Relaxed point defects in GaAl2As3 (Cmc21)

Each is one defect in a periodic cell, named by the atoms that it adds and removes. Nearby atoms may have rearranged, and its site needn't be the most stable one. Unless it was free, the lattice is the bulk crystal's, which may come from another functional.

One interstitial H atom (Al4As6Ga2H, net moment 0.5 μB), relaxed in r2SCAN+rVV10 with the lattice free:
13
Lattice="-0.0944 -0.0606 6.6168 0.0951 6.9828 -0.0641 -6.1076 3.4091 0.0544" pbc="T T T"
Ga 0.028 2.282 0.066
Al -1.984 5.751 0.055
As -3.693 2.449 2.399
As -0.006 2.198 2.528
As -2.075 5.765 2.512
H -5 8.648 2.933
Al -1.965 1.055 3.394
Al -4.042 4.644 3.39
Ga -0.259 4.436 3.476
As -4.118 4.548 5.841
As -1.98 8.012 5.781
As -6.129 7.971 5.981
Al -4.094 2.211 6.601
